Relaxed structures: P21/c XeF3(010) on P42/mnm TiO2(110)

1 cell of XeF3(010) on 2 of TiO2(110), with [001] along [001]; the film is strained by +4.2% and −4.4% in the plane and −0.1% along its normal. The learned potential PET-MAD placed the film on the substrate, for up to three pairs of terminations. DFT then relaxed up to 6 Å on each side of the interface, with the rest of the substrate held and the rest of the film rigid, and the same atoms of each slab alone.

The interface (30 F, 48 O, 24 Ti and 10 Xe atoms), relaxed in r2SCAN+rVV10:
112
Lattice="5.9148 0 0 0 6.4877 0 0 0 50.4" pbc="T T F"
O 0.01 6.484 6.583
O 2.968 6.484 6.583
Ti 1.497 0.003 7.644
Ti 4.454 0.003 7.644
O 1.484 2.026 7.71
O 4.441 2.026 7.71
O 1.485 4.46 7.716
O 4.442 4.46 7.716
Ti 0.004 3.245 8.038
Ti 2.961 3.245 8.038
O 0 0.003 9.121
O 2.958 0.003 9.121
O 0 3.242 9.835
O 2.957 3.242 9.835
Ti 0.012 6.487 10.973
Ti 2.969 6.487 10.973
O 1.478 1.298 11.082
O 4.436 1.298 11.082
O 1.478 5.187 11.082
O 4.435 5.187 11.082
Ti 1.478 3.243 11.194
Ti 4.436 3.243 11.194
O 0 3.244 12.369
O 2.957 3.244 12.369
O 0 0 13.073
O 2.957 0 13.073
Ti 1.479 0 14.343
Ti 4.436 0 14.343
O 1.479 1.974 14.343
O 4.436 1.974 14.343
Ti 0 3.244 14.343
Ti 2.957 3.244 14.343
O 1.479 4.514 14.343
O 4.436 4.514 14.343
O 0 0 15.613
O 2.957 0 15.613
O 0 3.244 16.317
O 2.957 3.244 16.317
Ti 0 0 17.587
Ti 2.957 0 17.587
O 1.479 1.27 17.587
O 4.436 1.27 17.587
Ti 1.479 3.244 17.587
Ti 4.436 3.244 17.587
O 1.479 5.218 17.587
O 4.436 5.218 17.587
O 0 3.244 18.857
O 2.957 3.244 18.857
O 0 0 19.561
O 2.957 0 19.561
Ti 1.466 0.003 20.808
Ti 4.456 0.003 20.807
O 1.476 1.969 20.801
O 4.438 1.968 20.81
Ti 2.963 3.24 20.81
O 1.489 4.518 20.848
Ti 0.013 3.236 20.908
O 4.424 4.519 20.856
O 0.009 0.004 22.094
O 2.955 0.061 22.097
O 2.936 3.144 22.791
O 0.005 3.169 22.807
Ti 4.385 3.179 24.012
O 1.531 5.181 23.983
O 4.394 5.18 23.981
Ti 2.963 6.423 23.955
Ti 0.005 6.442 24.088
O 1.458 1.21 24.226
O 4.472 1.212 24.157
Ti 1.546 3.217 24.214
O 2.986 3.23 25.291
O 5.897 3.379 25.383
F 0.019 6.024 25.919
F 3.061 6.26 26.064
F 4.947 2.096 27.288
Xe 5.184 4.034 27.27
Xe 2.169 0.76 27.701
F 5.187 5.788 28.25
F 4.099 3.702 28.867
F 1.284 1.648 29.2
F 3.982 1.37 30.125
F 2.272 5.404 30.609
F 0.33 3.53 30.72
Xe 5.029 0.285 31.445
Xe 2.156 3.606 31.415
F 3.982 3.656 32.141
F 1.973 1.797 32.162
F 0.137 5.686 32.799
F 3.108 5.702 33.754
F 4.922 1.818 34.334
F 1.027 3.67 34.381
Xe 2.144 0.435 35.048
Xe 5.094 3.646 35.058
F 3.245 3.622 35.743
F 5.253 5.485 35.762
F 1.176 1.609 36.383
F 4.099 1.586 37.381
F 2.309 5.462 37.931
F 0.291 3.61 37.973
Xe 5.074 0.414 38.715
Xe 2.112 3.666 38.741
F 3.939 3.71 39.502
F 1.914 1.877 39.556
F 0.132 5.738 40.058
F 3.091 5.673 41.208
F 4.831 1.822 41.58
F 0.948 3.687 41.653
Xe 2.006 0.337 42.472
Xe 5.053 3.577 42.453
F 3.264 3.378 43.263
F 5.23 5.333 43.35
F 0.919 1.488 43.735

The strained slab of P21/c XeF3(010) alone (30 F and 10 Xe atoms), relaxed in r2SCAN+rVV10:
40
Lattice="5.9148 0 0 0 6.4877 0 0 0 30.72" pbc="T T F"
F 3.265 5.756 6.741
F 4.925 1.859 7.169
F 0.969 3.794 7.251
Xe 2.192 0.393 8.003
Xe 5.09 3.626 8.006
F 3.276 3.551 8.767
F 5.293 5.404 8.818
F 1.109 1.529 9.273
F 4.094 1.476 10.389
F 0.267 3.51 11.002
F 2.265 5.377 10.951
Xe 5.045 0.321 11.736
Xe 2.096 3.571 11.708
F 3.922 3.62 12.432
F 1.913 1.761 12.453
F 0.077 5.651 13.089
F 3.048 5.667 14.045
F 4.862 1.783 14.624
F 0.967 3.635 14.672
Xe 2.084 0.4 15.339
Xe 5.034 3.61 15.349
F 3.185 3.587 16.034
F 5.192 5.45 16.053
F 1.116 1.574 16.674
F 4.039 1.551 17.672
F 2.249 5.427 18.221
F 0.231 3.575 18.263
Xe 5.014 0.379 19.005
Xe 2.052 3.63 19.032
F 1.854 1.842 19.846
F 3.879 3.675 19.792
F 0.072 5.703 20.348
F 3.031 5.637 21.498
F 4.771 1.787 21.871
F 0.888 3.652 21.943
Xe 4.993 3.541 22.744
Xe 1.946 0.302 22.762
F 3.204 3.343 23.554
F 5.17 5.298 23.64
F 0.859 1.453 24.026
